Relaxed structures from a DFT study of the midpoint of the slip by 1/2[1-11] on (110) in a random bcc Mo0.917Ti0.083 alloy

They can include metastable forms and reference structures, such as a clean host or a free molecule. Learned potentials proposed many of the starting structures, and made any amorphous part.

The alloy (Mo66Ti6), relaxed in r2SCAN with the slip held at 50% of its length:
72
Lattice="7.2748 -5.144 0 1.8187 10.2881 0 0.4547 -1.286 13.5388" pbc="T T T"
Mo 5.447 -3.854 1.099
Mo 1.815 -1.3 1.096
Mo 4.537 -1.272 1.139
Mo 7.286 -1.284 1.116
Mo 0.913 1.284 1.134
Mo 3.634 1.302 1.107
Mo 6.382 1.275 1.109
Mo 2.715 3.863 1.125
Ti 5.467 3.855 1.123
Mo 8.2 3.858 1.124
Mo 1.813 6.429 1.114
Mo 4.542 6.435 1.127
Mo 7.263 -5.141 3.327
Mo 3.65 -2.572 3.327
Mo 6.375 -2.568 3.339
Ti 2.72 0.002 3.342
Mo 5.471 -0.001 3.333
Mo 8.175 0.002 3.338
Mo 1.81 2.586 3.35
Mo 4.544 2.556 3.344
Mo 7.272 2.574 3.328
Mo 3.642 5.14 3.312
Mo 6.373 5.158 3.356
Mo 2.738 7.72 3.353
Mo 4.54 -1.284 5.55
Ti 4.562 6.441 5.54
Mo 5.477 -3.864 5.563
Mo 1.806 -1.275 5.57
Mo 7.268 -1.283 5.565
Mo 0.905 1.271 5.553
Mo 3.645 1.291 5.573
Mo 6.374 1.291 5.566
Mo 2.721 3.861 5.557
Mo 5.458 3.855 5.568
Mo 8.182 3.857 5.557
Mo 1.812 6.427 5.575
Mo 7.272 -5.157 7.803
Mo 3.635 -2.569 7.801
Mo 6.362 -2.574 7.779
Mo 2.729 0.008 7.78
Mo 5.466 0.008 7.783
Mo 8.163 -0.003 7.79
Mo 1.812 2.574 7.779
Mo 4.551 2.555 7.786
Mo 7.271 2.573 7.789
Ti 3.636 5.123 7.809
Mo 6.372 5.143 7.762
Mo 2.73 7.719 7.763
Mo 5.473 -3.885 10.015
Ti 1.819 -1.296 10.013
Mo 4.565 -1.286 10.011
Mo 7.263 -1.279 9.989
Mo 0.895 1.314 10.003
Mo 3.625 1.268 9.994
Mo 6.371 1.301 10.012
Mo 2.712 3.867 10.038
Mo 5.439 3.872 9.998
Mo 8.173 3.854 10.014
Mo 1.831 6.419 9.997
Mo 4.566 6.396 10.028
Mo 6.828 -3.844 12.434
Mo 3.167 -1.26 12.429
Mo 5.914 -1.296 12.433
Mo 2.266 1.289 12.423
Mo 4.991 1.286 12.418
Mo 1.372 3.842 12.419
Mo 6.838 3.821 12.422
Mo 3.158 6.425 12.431
Ti 5.907 6.45 12.431
Mo 2.266 9.012 12.433
Mo 7.719 1.299 12.453
Mo 4.131 3.852 12.465

The alloy (Mo66Ti6), relaxed in r2SCAN with the slip held at 50% of its length:
72
Lattice="7.2748 -5.144 0 1.8187 10.2881 0 -1.364 0 13.5404" pbc="T T T"
Ti 5.897 -1.304 1.232
Mo 6.82 -3.875 1.269
Mo 3.12 -1.285 1.285
Mo 2.279 1.308 1.275
Mo 5.03 1.276 1.27
Mo 7.742 1.271 1.257
Mo 1.404 3.845 1.287
Mo 4.114 3.857 1.262
Mo 6.806 3.861 1.282
Mo 3.174 6.426 1.26
Mo 5.903 6.447 1.301
Mo 2.259 9.016 1.288
Mo 4.996 -2.567 3.502
Mo 1.362 0.014 3.502
Mo 4.078 -0.011 3.471
Ti 6.816 0.012 3.522
Mo 0.451 2.564 3.488
Mo 3.2 2.559 3.516
Mo 5.909 2.598 3.499
Mo 2.294 5.134 3.49
Mo 4.99 5.138 3.489
Mo 7.738 5.148 3.502
Mo 1.372 7.712 3.499
Mo 4.077 7.72 3.508
Mo 6.831 -3.847 5.71
Mo 3.181 -1.276 5.711
Mo 5.913 -1.303 5.739
Mo 2.265 1.287 5.725
Ti 5.009 1.276 5.711
Mo 7.758 1.291 5.735
Mo 6.807 3.85 5.713
Mo 1.361 3.868 5.708
Mo 4.079 3.87 5.736
Mo 3.188 6.424 5.711
Mo 5.917 6.421 5.723
Mo 2.268 9.016 5.739
Mo 5.002 -2.555 7.933
Mo 1.37 -0.008 7.936
Mo 6.813 0.006 7.928
Mo 3.192 2.578 7.924
Ti 7.726 5.146 7.95
Mo 4.989 5.157 7.946
Mo 1.373 7.692 7.935
Mo 4.099 7.708 7.938
Mo 4.076 0.002 7.972
Mo 0.458 2.559 7.962
Mo 5.92 2.585 7.958
Mo 2.275 5.151 7.957
Mo 3.185 -1.304 10.161
Mo 5.911 -1.28 10.16
Mo -0.463 1.298 10.177
Ti 2.27 1.292 10.17
Mo 5.005 1.277 10.16
Mo 6.827 3.849 10.169
Mo 1.357 3.882 10.151
Mo 4.095 3.854 10.178
Mo 0.444 6.428 10.179
Mo 3.188 6.426 10.165
Mo 5.921 6.433 10.162
Mo 2.28 9.002 10.156
Mo 5.005 -2.582 12.39
Mo 1.38 -0.005 12.417
Mo 4.06 0.021 12.371
Mo 6.811 -0.022 12.396
Mo 0.45 2.565 12.36
Mo 3.123 2.595 12.398
Ti 5.91 2.576 12.389
Mo 2.258 5.142 12.372
Mo 7.733 5.122 12.39
Mo 5.011 5.161 12.406
Mo 1.414 7.707 12.396
Mo 4.118 7.707 12.4

The alloy (Mo66Ti6), relaxed in r2SCAN with the slip held at 50% of its length:
72
Lattice="7.2748 -5.144 0 1.8187 10.2881 0 0.4547 -1.286 13.5359" pbc="T T T"
Mo 5.474 3.84 1.031
Mo 5.459 -3.855 1.084
Mo 1.834 -1.288 1.064
Mo 4.523 -1.304 1.08
Ti 7.267 -1.282 1.082
Mo 0.922 1.262 1.089
Mo 3.63 1.304 1.082
Mo 6.333 1.308 1.107
Mo 8.187 3.847 1.099
Mo 2.755 3.857 1.114
Mo 1.796 6.44 1.071
Mo 4.548 6.424 1.091
Mo 6.82 -3.847 3.495
Mo 3.165 -1.29 3.508
Mo 5.873 -1.273 3.478
Mo 2.299 1.264 3.51
Mo 5.019 1.252 3.54
Mo 7.737 1.331 3.503
Ti 1.355 3.853 3.524
Mo 4.115 3.861 3.496
Mo 6.805 3.854 3.503
Mo 3.18 6.413 3.499
Mo 5.901 6.434 3.521
Mo 2.285 9.025 3.502
Mo 5.006 -2.571 5.72
Mo 7.732 -2.595 5.742
Mo 1.373 0.014 5.715
Mo 4.09 0 5.741
Ti 6.834 -0.016 5.728
Mo 3.181 2.584 5.716
Mo 5.899 2.585 5.746
Mo 8.627 2.57 5.72
Mo 4.999 5.144 5.719
Mo 7.728 5.13 5.737
Mo 2.296 5.152 5.74
Mo 4.088 7.733 5.75
Mo 6.82 -3.84 7.941
Mo 3.188 -1.294 7.942
Mo 5.01 1.29 7.928
Mo 1.362 3.86 7.937
Mo 6.804 3.873 7.946
Mo 3.19 6.409 7.941
Mo 5.897 -1.283 7.979
Mo 2.28 1.272 7.97
Mo 7.742 1.296 7.967
Mo 4.095 3.863 7.964
Mo 5.914 6.425 7.951
Ti 2.268 9.007 7.956
Mo 5.006 -2.588 10.174
Mo 7.731 -2.572 10.175
Mo 1.359 0.015 10.184
Ti 4.09 0.003 10.184
Mo 6.821 -0.011 10.163
Mo 3.184 2.588 10.167
Mo 5.909 2.567 10.188
Mo 8.639 2.568 10.167
Mo 2.266 5.134 10.191
Mo 5.001 5.146 10.175
Mo 7.743 5.15 10.174
Mo 4.093 7.725 10.167
Mo 6.82 -3.867 12.396
Mo 3.181 -1.295 12.401
Mo 5.913 -1.282 12.396
Mo 2.27 1.288 12.394
Mo 4.986 1.292 12.402
Ti 7.734 1.285 12.379
Mo 1.37 3.848 12.395
Mo 4.084 3.861 12.399
Mo 6.814 3.873 12.393
Mo 3.197 6.426 12.396
Mo 5.907 6.418 12.397
Mo 2.271 8.996 12.399

The alloy (Mo66Ti6), relaxed in r2SCAN with the slip held at 50% of its length:
72
Lattice="7.2748 -5.144 0 1.8187 10.2881 0 -0.4547 1.286 13.5389" pbc="T T T"
Mo 4.529 -1.293 1.088
Ti 7.268 -1.301 1.064
Mo 0.919 1.274 1.086
Mo 3.636 1.287 1.085
Mo 6.363 1.288 1.111
Mo 5.454 3.842 1.068
Mo 2.731 3.866 1.115
Mo 8.185 3.866 1.103
Mo 1.804 6.439 1.074
Mo 4.551 6.423 1.097
Mo 7.272 6.428 1.091
Mo 3.655 9.013 1.085
Mo 6.366 -2.564 3.315
Mo 2.727 -0.001 3.312
Mo 5.456 -0.006 3.297
Mo 1.81 2.557 3.291
Mo 4.527 2.583 3.331
Mo 7.262 2.604 3.32
Mo 3.654 5.144 3.325
Mo 6.364 5.115 3.32
Mo 2.734 7.706 3.308
Mo 5.454 7.718 3.313
Mo 1.831 10.281 3.297
Ti 0.913 5.172 3.35
Mo 5.012 -2.584 5.748
Mo 4.099 0.003 5.721
Mo 6.829 -0.029 5.745
Mo 0.466 2.577 5.721
Mo 3.181 2.554 5.736
Ti 5.915 2.564 5.737
Mo 2.289 5.14 5.745
Mo 7.705 5.147 5.718
Mo 1.382 7.712 5.731
Mo 4.09 7.729 5.733
Mo 1.355 0.02 5.762
Mo 4.979 5.188 5.765
Mo 7.724 1.29 7.944
Mo 4.104 3.86 7.936
Ti 6.813 -3.853 7.971
Mo 3.185 -1.291 7.962
Mo 5.912 -1.273 7.951
Mo 2.282 1.28 7.95
Mo 4.997 1.281 7.983
Mo 1.372 3.845 7.985
Mo 6.832 3.868 7.973
Mo 3.176 6.442 7.975
Mo 5.892 6.445 7.961
Mo 2.278 8.983 7.957
Mo 5.012 -2.563 10.183
Mo 1.363 0.007 10.171
Mo 4.096 -0.016 10.18
Mo 6.825 0 10.184
Mo 0.451 2.584 10.192
Ti 3.184 2.571 10.182
Mo 5.915 2.56 10.169
Mo 4.999 5.139 10.195
Mo 7.728 5.143 10.18
Mo 2.276 5.16 10.169
Mo 1.355 7.708 10.201
Mo 4.091 7.718 10.188
Mo 6.818 -3.867 12.412
Mo 3.176 -1.294 12.41
Mo 5.901 -1.292 12.398
Mo 2.27 1.275 12.411
Mo 5.002 1.298 12.403
Mo 7.739 1.274 12.395
Mo 1.37 3.854 12.399
Mo 4.079 3.868 12.414
Ti 6.819 3.865 12.398
Mo 3.183 6.426 12.41
Mo 5.904 6.442 12.411
Mo 2.287 8.994 12.415

The alloy (Mo66Ti6), relaxed in r2SCAN with the slip held at 50% of its length:
72
Lattice="7.2748 -5.144 0 1.8187 10.2881 0 1.364 0 13.5411" pbc="T T T"
Mo 4.531 -1.288 1.107
Ti 7.273 -1.307 1.077
Mo 0.917 1.27 1.095
Mo 3.632 1.293 1.088
Mo 6.365 1.286 1.12
Mo 5.453 3.845 1.075
Mo 2.734 3.86 1.121
Mo 8.183 3.865 1.112
Mo 1.81 6.435 1.078
Mo 4.548 6.428 1.105
Mo 7.27 6.431 1.098
Mo 3.651 9.013 1.09
Mo 6.367 -2.578 3.33
Mo 2.729 0.014 3.322
Mo 5.437 -0.003 3.301
Mo 1.815 2.567 3.306
Mo 4.553 2.569 3.344
Mo 7.273 2.593 3.314
Mo 3.657 5.137 3.314
Mo 6.358 5.134 3.322
Mo 9.1 5.14 3.303
Mo 2.731 7.715 3.324
Mo 5.448 7.717 3.318
Ti 8.181 0.015 3.358
Mo 4.531 -1.28 5.546
Mo 0.903 1.28 5.546
Mo 3.594 1.308 5.548
Ti 6.375 1.264 5.539
Mo 2.703 3.86 5.533
Mo 8.179 3.851 5.544
Mo 4.548 6.414 5.533
Mo 7.288 6.435 5.514
Mo 3.652 9.009 5.54
Mo 7.293 -1.296 5.586
Mo 5.464 3.876 5.561
Mo 1.866 6.441 5.571
Mo 5.894 2.584 7.937
Mo 4.085 7.689 7.949
Mo 5.013 -2.569 7.963
Mo 7.718 -2.565 7.972
Ti 1.364 0.001 7.971
Mo 4.149 -0.012 7.955
Mo 6.823 0.017 8.013
Mo 3.211 2.554 7.986
Mo 8.646 2.585 7.976
Mo 2.267 5.124 7.965
Mo 4.988 5.165 7.997
Mo 7.685 5.162 7.951
Mo 6.832 -3.849 10.185
Mo 3.18 -1.282 10.182
Mo 5.912 -1.304 10.205
Mo 8.645 -1.289 10.192
Mo 2.273 1.293 10.204
Ti 5.005 1.284 10.202
Mo 7.736 1.278 10.182
Mo 4.095 3.872 10.182
Mo 6.825 3.855 10.202
Mo 9.543 3.862 10.185
Mo 3.164 6.425 10.213
Mo 5.907 6.436 10.198
Mo 4.995 -2.582 12.414
Mo 7.72 -2.583 12.413
Mo 1.359 -0.007 12.412
Mo 4.095 -0.013 12.426
Mo 6.829 0.006 12.416
Mo 3.184 2.573 12.405
Mo 5.899 2.579 12.42
Ti 8.638 2.58 12.407
Mo 2.284 5.133 12.404
Mo 5 5.143 12.413
Mo 7.717 5.157 12.417
Mo 4.102 7.713 12.426

The alloy (Mo66Ti6), relaxed in r2SCAN with the slip held at 50% of its length:
72
Lattice="7.2748 -5.144 0 1.8187 10.2881 0 -1.364 0 13.5384" pbc="T T T"
Mo 5.45 -3.858 1.111
Mo 1.832 -1.271 1.101
Mo 4.533 -1.289 1.107
Ti 7.276 -1.309 1.081
Mo 0.917 1.271 1.105
Mo 3.631 1.29 1.099
Mo 6.366 1.285 1.126
Mo 5.45 3.843 1.087
Mo 2.731 3.862 1.123
Mo 8.182 3.866 1.125
Mo 1.813 6.436 1.094
Mo 4.547 6.43 1.11
Mo 3.63 -2.571 3.33
Mo 6.366 -2.577 3.338
Mo 0.007 -0.003 3.321
Mo 2.736 0.003 3.33
Mo 5.449 -0.007 3.3
Mo 1.816 2.556 3.324
Mo 7.268 2.607 3.329
Mo 3.649 5.138 3.328
Mo 6.348 5.143 3.333
Mo 2.733 7.713 3.335
Mo 4.547 2.569 3.351
Ti 0.912 5.161 3.374
Mo 5.464 -3.87 5.545
Mo 4.549 -1.282 5.549
Mo 0.93 1.288 5.543
Ti 6.369 1.281 5.541
Mo 8.167 3.856 5.545
Mo 1.813 -1.272 5.562
Mo 7.277 -1.307 5.569
Mo 3.632 1.285 5.551
Mo 2.727 3.866 5.556
Mo 5.442 3.874 5.564
Mo 1.842 6.442 5.574
Mo 4.547 6.426 5.551
Mo 3.64 -2.589 7.754
Mo 6.382 -2.554 7.77
Ti 0 0.001 7.772
Mo 2.776 -0.003 7.781
Mo 5.449 -0.012 7.789
Mo 1.816 2.562 7.781
Mo 4.566 2.577 7.762
Mo 7.257 2.575 7.798
Mo 3.626 5.142 7.794
Mo 0.893 5.167 7.768
Mo 6.334 5.166 7.786
Mo 2.734 7.702 7.769
Mo 3.178 -1.304 10.184
Mo 5.909 -1.281 10.211
Mo -0.492 1.3 10.183
Ti 2.272 1.285 10.201
Mo 5.042 1.286 10.182
Mo 4.108 3.844 10.222
Mo 1.358 3.872 10.173
Mo 6.828 3.865 10.185
Mo 0.442 6.424 10.247
Mo 3.182 6.419 10.21
Mo 5.906 6.448 10.216
Mo 2.287 9 10.191
Mo 4.995 -2.579 12.415
Mo 1.358 -0.005 12.424
Mo 4.092 0.008 12.428
Mo 6.83 -0.013 12.415
Mo 0.464 2.573 12.412
Mo 3.172 2.577 12.424
Ti 5.909 2.573 12.43
Mo 2.275 5.138 12.424
Mo 7.725 5.139 12.425
Mo 4.998 5.153 12.43
Mo 1.373 7.714 12.433
Mo 4.082 7.709 12.423

The alloy (Mo66Ti6), relaxed in r2SCAN with the slip held at 50% of its length:
72
Lattice="7.2748 -5.144 0 1.8187 10.2881 0 0.4547 -1.286 13.5406" pbc="T T T"
Mo 5.445 -3.856 1.126
Mo 1.824 -1.275 1.12
Mo 4.518 -1.282 1.119
Ti 7.274 -1.304 1.091
Mo 0.919 1.269 1.109
Mo 3.633 1.29 1.106
Mo 6.371 1.283 1.128
Mo 5.46 3.845 1.096
Mo 2.74 3.86 1.135
Mo 8.18 3.869 1.132
Mo 1.817 6.43 1.103
Mo 4.55 6.426 1.121
Mo 7.279 -5.145 3.333
Mo 3.626 -2.571 3.343
Mo 6.362 -2.574 3.343
Mo 2.727 0.008 3.339
Mo 5.443 -0.003 3.308
Mo 1.817 2.562 3.331
Mo 7.273 2.604 3.338
Mo 3.658 5.133 3.335
Mo 6.351 5.14 3.338
Mo 2.734 7.709 3.335
Ti 8.188 0.017 3.373
Mo 4.554 2.563 3.358
Mo 0.922 1.297 5.55
Mo 5.459 -3.869 5.558
Mo 1.822 -1.274 5.576
Mo 4.549 -1.279 5.556
Mo 7.272 -1.302 5.579
Mo 3.628 1.287 5.564
Ti 6.37 1.277 5.558
Mo 8.175 3.849 5.552
Mo 2.722 3.871 5.56
Mo 5.441 3.868 5.579
Mo 1.849 6.436 5.579
Mo 4.549 6.428 5.56
Ti 7.281 -5.137 7.772
Mo 3.646 -2.583 7.781
Mo 6.369 -2.554 7.768
Mo 2.738 -0.01 7.778
Mo 5.436 -0.001 7.809
Mo 8.169 0.012 7.77
Mo 1.825 2.562 7.8
Mo 4.551 2.578 7.772
Mo 7.281 2.583 7.796
Mo 3.639 5.147 7.798
Mo 6.357 5.155 7.785
Mo 2.732 7.694 7.784
Mo 5.48 -3.896 9.994
Mo 1.828 -1.273 9.991
Mo 4.572 -1.328 10.004
Mo 7.26 -1.286 9.99
Mo 0.909 1.289 10.02
Ti 3.626 1.286 10.019
Mo 6.36 1.303 10.021
Mo 8.186 3.849 10.022
Mo 2.708 3.916 9.997
Mo 5.436 3.853 10.015
Mo 1.828 6.427 10.008
Mo 4.556 6.44 10.024
Mo 6.783 -3.851 12.424
Mo 3.175 -1.271 12.414
Mo 5.93 -1.286 12.442
Mo 2.256 1.308 12.443
Mo 5.006 1.265 12.414
Ti 7.748 1.284 12.432
Mo 1.392 3.803 12.401
Mo 4.104 3.83 12.432
Mo 6.801 3.875 12.433
Mo 3.195 6.434 12.45
Mo 5.895 6.445 12.446
Mo 2.262 9.007 12.443
